Relaxed surfaces of ZrCu2Rb2S4 (P42/mcm)

Miller indices refer to the conventional cell with roughly a = 5.7 Å, c = 13.1 Å. A slab's termination, or an adsorbate's site, needn't be the most stable one. Unless it was free, the lattice is the bulk crystal's, which may come from another functional.

A (001) slab (4 Cu, 4 Rb, 8 S and 2 Zr atoms), relaxed in r2SCAN+rVV10:
18
Lattice="5.6839 0 0 0 5.6839 0 0 0 29.1649" pbc="T T F"
Rb 1.58 4.103 8.359
S 1.461 1.392 9.961
S 4.292 4.223 9.961
Zr 5.677 0.007 11.251
Cu 0.004 2.835 11.277
Cu 2.849 5.68 11.277
S 4.262 1.422 12.57
S 1.426 4.258 12.557
Rb 1.489 1.489 14.582
Rb 4.194 4.194 14.582
S 4.258 1.426 16.608
S 1.422 4.262 16.595
Cu 2.835 0.004 17.888
Cu 5.68 2.849 17.888
Zr 0.007 5.677 17.914
S 1.392 1.461 19.204
S 4.223 4.292 19.204
Rb 4.103 1.58 20.806

A (001) slab with H added as an adsorbate (8 Cu, 1 H, 8 Rb, 16 S and 4 Zr atoms), relaxed in r2SCAN+rVV10 with the first 20 atoms held:
37
Lattice="5.6839 5.6839 0 -5.6839 5.6839 0 0 0 29.1649" pbc="T T F"
Rb -4.103 4.103 7.109
Rb 1.58 4.103 7.109
S -1.392 4.223 8.711
S -4.223 7.076 8.711
S 1.461 7.076 8.711
S -1.392 9.906 8.711
Zr -0.007 0.007 10.001
Cu 0.004 2.835 10.027
Cu -2.835 5.68 10.027
Zr -0.007 5.69 10.001
Cu 2.849 5.68 10.027
Cu 0.004 8.519 10.027
S -1.422 1.422 11.32
S -4.258 4.258 11.307
S 1.426 4.258 11.307
S -1.422 7.106 11.32
Rb 1.489 1.489 13.332
Rb -1.489 4.194 13.332
Rb 4.194 4.194 13.332
Rb 1.489 7.173 13.332
S -1.349 1.365 15.29
S 1.428 4.403 15.271
S 1.336 9.892 15.267
S -1.439 7.043 15.424
Cu 2.856 5.734 16.533
Cu -0.075 8.52 16.548
Zr -0.039 5.595 16.706
Zr -5.562 5.743 16.843
Cu -0.921 2.713 16.997
Cu -3.028 4.371 17.031
S 4.204 4.335 17.889
S 1.343 7.15 17.884
H -3.883 5.354 17.961
S 0.632 1.825 18.413
S -1.382 4.279 18.429
Rb -2.104 7.295 19.177
Rb 3.629 6.892 19.942

A (001) slab with H added as an adsorbate (8 Cu, 1 H, 8 Rb, 16 S and 4 Zr atoms, net moment 1 μB), relaxed in r2SCAN+rVV10 with the first 20 atoms held:
37
Lattice="5.6839 5.6839 0 -5.6839 5.6839 0 0 0 29.1649" pbc="T T F"
Rb -4.103 4.103 7.109
Rb 1.58 4.103 7.109
S -1.392 4.223 8.711
S -4.223 7.076 8.711
S 1.461 7.076 8.711
S -1.392 9.906 8.711
Zr -0.007 0.007 10.001
Cu 0.004 2.835 10.027
Cu -2.835 5.68 10.027
Zr -0.007 5.69 10.001
Cu 2.849 5.68 10.027
Cu 0.004 8.519 10.027
S -1.422 1.422 11.32
S -4.258 4.258 11.307
S 1.426 4.258 11.307
S -1.422 7.106 11.32
Rb 1.489 1.489 13.332
Rb -1.489 4.194 13.332
Rb 4.194 4.194 13.332
Rb 1.489 7.173 13.332
S 1.315 9.993 15.051
S -1.284 1.471 15.445
S 1.531 4.412 15.425
S -1.599 6.89 15.446
Cu 0.167 2.918 16.677
Zr 0.112 5.832 16.721
Zr -5.583 5.636 16.8
Cu 2.946 5.863 16.786
Cu -2.78 5.503 16.941
Cu 1.66 8.829 16.87
H -3.884 4.542 17.772
S 1.44 1.556 18.024
S -1.123 4.357 18.138
S 1.562 7.137 18.221
S 4.204 4.637 18.272
Rb -1.487 7.516 19.517
Rb -1.365 1.732 19.821

A (001) slab with H added as an adsorbate (8 Cu, 1 H, 8 Rb, 16 S and 4 Zr atoms), relaxed in r2SCAN+rVV10 with the first 20 atoms held:
37
Lattice="5.6839 5.6839 0 -5.6839 5.6839 0 0 0 29.1649" pbc="T T F"
Rb -4.103 4.103 7.109
Rb 1.58 4.103 7.109
S -1.392 4.223 8.711
S -4.223 7.076 8.711
S 1.461 7.076 8.711
S -1.392 9.906 8.711
Zr -0.007 0.007 10.001
Cu 0.004 2.835 10.027
Cu -2.835 5.68 10.027
Zr -0.007 5.69 10.001
Cu 2.849 5.68 10.027
Cu 0.004 8.519 10.027
S -1.422 1.422 11.32
S -4.258 4.258 11.307
S 1.426 4.258 11.307
S -1.422 7.106 11.32
Rb 1.489 1.489 13.332
Rb -1.489 4.194 13.332
Rb 4.194 4.194 13.332
Rb 1.489 7.173 13.332
S 1.338 9.99 15.093
S -1.305 1.433 15.389
S 1.489 4.414 15.389
S -1.64 6.888 15.473
Cu 0.097 2.905 16.65
Zr 0.074 5.8 16.72
Cu -2.806 5.364 16.805
Zr -5.616 5.648 16.809
Cu 2.912 5.889 16.759
Cu 1.575 8.825 16.946
H -3.917 4.577 17.812
S 1.319 1.602 18.049
S -1.189 4.277 18.072
S 1.516 7.095 18.238
S 4.15 4.647 18.253
Rb -1.578 7.491 19.423
Rb -1.436 1.714 19.858

A (001) slab with H added as an adsorbate (8 Cu, 1 H, 8 Rb, 16 S and 4 Zr atoms, net moment 0.2 μB), relaxed in r2SCAN+rVV10 with the first 20 atoms held:
37
Lattice="5.6839 5.6839 0 -5.6839 5.6839 0 0 0 29.1649" pbc="T T F"
Rb -4.103 4.103 7.109
Rb 1.58 4.103 7.109
S -1.392 4.223 8.711
S -4.223 7.076 8.711
S 1.461 7.076 8.711
S -1.392 9.906 8.711
Zr -0.007 0.007 10.001
Cu 0.004 2.835 10.027
Cu -2.835 5.68 10.027
Zr -0.007 5.69 10.001
Cu 2.849 5.68 10.027
Cu 0.004 8.519 10.027
S -1.422 1.422 11.32
S -4.258 4.258 11.307
S 1.426 4.258 11.307
S -1.422 7.106 11.32
Rb 1.489 1.489 13.332
Rb -1.489 4.194 13.332
Rb 4.194 4.194 13.332
Rb 1.489 7.173 13.332
S -1.485 6.998 15.325
S 1.462 4.314 15.41
S -1.349 1.433 15.467
S 1.415 9.844 15.471
Cu -0.395 8.646 16.404
Cu -2.78 5.614 16.75
Cu 2.931 5.606 16.7
Zr 0.08 5.77 16.711
Cu 0.094 2.888 16.751
Zr -5.6 5.689 16.777
H 1.902 8.164 17.71
S -4.168 7.147 18.023
S -1.402 9.937 18.022
S -1.304 4.347 18.068
S 1.714 6.943 18.274
Rb -1.509 7.266 19.828
Rb -1.183 1.65 19.949

A (001) slab (8 Cu, 8 Rb, 16 S and 4 Zr atoms), relaxed in r2SCAN+rVV10 with the first 20 atoms held:
36
Lattice="5.6839 5.6839 0 -5.6839 5.6839 0 0 0 29.1649" pbc="T T F"
Rb -4.103 4.103 7.109
Rb 1.58 4.103 7.109
S -1.392 4.223 8.711
S -4.223 7.076 8.711
S 1.461 7.076 8.711
S -1.392 9.906 8.711
Zr -0.007 0.007 10.001
Cu 0.004 2.835 10.027
Cu -2.835 5.68 10.027
Zr -0.007 5.69 10.001
Cu 2.849 5.68 10.027
Cu 0.004 8.519 10.027
S -1.422 1.422 11.32
S -4.258 4.258 11.307
S 1.426 4.258 11.307
S -1.422 7.106 11.32
Rb 1.489 1.489 13.332
Rb -1.489 4.194 13.332
Rb 4.194 4.194 13.332
Rb 1.489 7.173 13.332
S -1.368 7.142 15.248
S 1.339 9.921 15.223
S -1.367 1.426 15.442
S 1.325 4.243 15.447
Cu -0.074 8.562 16.526
Cu 2.816 5.668 16.614
Zr -0.127 5.696 16.68
Cu -2.906 3.953 16.811
Zr -5.566 5.728 16.781
Cu -0.086 2.875 16.877
S 4.236 4.309 17.9
S 1.339 7.18 17.879
S -1.372 4.275 18.284
S 1.073 1.551 18.361
Rb -1.742 7.322 19.491
Rb 3.868 7.118 19.729

A (001) slab with H added as an adsorbate (8 Cu, 1 H, 8 Rb, 16 S and 4 Zr atoms, net moment 1 μB), relaxed in HSE06+D4 with the first 20 atoms held:
37
Lattice="5.6839 5.6839 0 -5.6839 5.6839 0 0 0 29.1649" pbc="T T F"
Rb -4.103 4.103 7.109
Rb 1.58 4.103 7.109
S -1.392 4.223 8.711
S -4.223 7.076 8.711
S 1.461 7.076 8.711
S -1.392 9.906 8.711
Zr -0.007 0.007 10.001
Cu 0.004 2.835 10.027
Cu -2.835 5.68 10.027
Zr -0.007 5.69 10.001
Cu 2.849 5.68 10.027
Cu 0.004 8.519 10.027
S -1.422 1.422 11.32
S -4.258 4.258 11.307
S 1.426 4.258 11.307
S -1.422 7.106 11.32
Rb 1.489 1.489 13.332
Rb -1.489 4.194 13.332
Rb 4.194 4.194 13.332
Rb 1.489 7.173 13.332
S 1.303 9.939 15.226
S -1.414 7.07 15.302
S -1.269 1.413 15.407
S 1.36 4.289 15.405
Cu -0.174 8.587 16.503
Cu 2.886 5.708 16.582
Zr -0.049 5.716 16.68
Cu -0.055 2.885 16.812
Zr -5.512 5.732 16.885
Cu -3.138 3.938 17.06
S 1.382 7.23 17.849
S 4.23 4.353 17.946
H -4.01 4.813 18.032
S -1.294 4.283 18.239
S 1.003 1.658 18.445
Rb -1.792 7.325 19.437
Rb 3.834 7.152 19.778

A (001) slab with H added as an adsorbate (8 Cu, 1 H, 8 Rb, 16 S and 4 Zr atoms, net moment 1 μB), relaxed in HSE06+D4 with the first 20 atoms held:
37
Lattice="5.6839 5.6839 0 -5.6839 5.6839 0 0 0 29.1649" pbc="T T F"
Rb -4.103 4.103 7.109
Rb 1.58 4.103 7.109
S -1.392 4.223 8.711
S -4.223 7.076 8.711
S 1.461 7.076 8.711
S -1.392 9.906 8.711
Zr -0.007 0.007 10.001
Cu 0.004 2.835 10.027
Cu -2.835 5.68 10.027
Zr -0.007 5.69 10.001
Cu 2.849 5.68 10.027
Cu 0.004 8.519 10.027
S -1.422 1.422 11.32
S -4.258 4.258 11.307
S 1.426 4.258 11.307
S -1.422 7.106 11.32
Rb 1.489 1.489 13.332
Rb -1.489 4.194 13.332
Rb 4.194 4.194 13.332
Rb 1.489 7.173 13.332
S -4.352 4.352 15.077
S -1.307 1.429 15.437
S 1.493 4.411 15.414
S -1.577 6.892 15.435
Cu 0.141 2.902 16.667
Zr 0.084 5.806 16.723
Cu -2.816 5.452 16.847
Zr -5.618 5.638 16.816
Cu 2.919 5.814 16.794
Cu 1.607 8.794 16.875
H -3.902 4.534 17.771
S 1.399 1.524 18.037
S -1.174 4.353 18.122
S 1.503 7.098 18.237
S 4.216 4.622 18.295
Rb -1.544 7.499 19.503
Rb -1.415 1.734 19.806

A (001) slab (8 Cu, 8 Rb, 16 S and 4 Zr atoms), relaxed in HSE06+D4 with the first 20 atoms held:
36
Lattice="5.6839 5.6839 0 -5.6839 5.6839 0 0 0 29.1649" pbc="T T F"
Rb -4.103 4.103 7.109
Rb 1.58 4.103 7.109
S -1.392 4.223 8.711
S -4.223 7.076 8.711
S 1.461 7.076 8.711
S -1.392 9.906 8.711
Zr -0.007 0.007 10.001
Cu 0.004 2.835 10.027
Cu -2.835 5.68 10.027
Zr -0.007 5.69 10.001
Cu 2.849 5.68 10.027
Cu 0.004 8.519 10.027
S -1.422 1.422 11.32
S -4.258 4.258 11.307
S 1.426 4.258 11.307
S -1.422 7.106 11.32
Rb 1.489 1.489 13.332
Rb -1.489 4.194 13.332
Rb 4.194 4.194 13.332
Rb 1.489 7.173 13.332
S -4.281 4.281 15.341
S 1.403 4.281 15.341
S -1.412 1.412 15.358
S -1.412 7.096 15.358
Cu 0.011 2.852 16.65
Cu -2.852 5.673 16.65
Cu 2.832 5.673 16.65
Cu 0.011 8.536 16.65
Zr -5.68 5.68 16.674
Zr 0.004 5.68 16.674
S 1.377 1.437 17.983
S -1.437 4.307 17.983
S 4.247 4.307 17.983
S 1.377 7.121 17.983
Rb -1.599 1.599 19.56
Rb -1.599 7.283 19.56
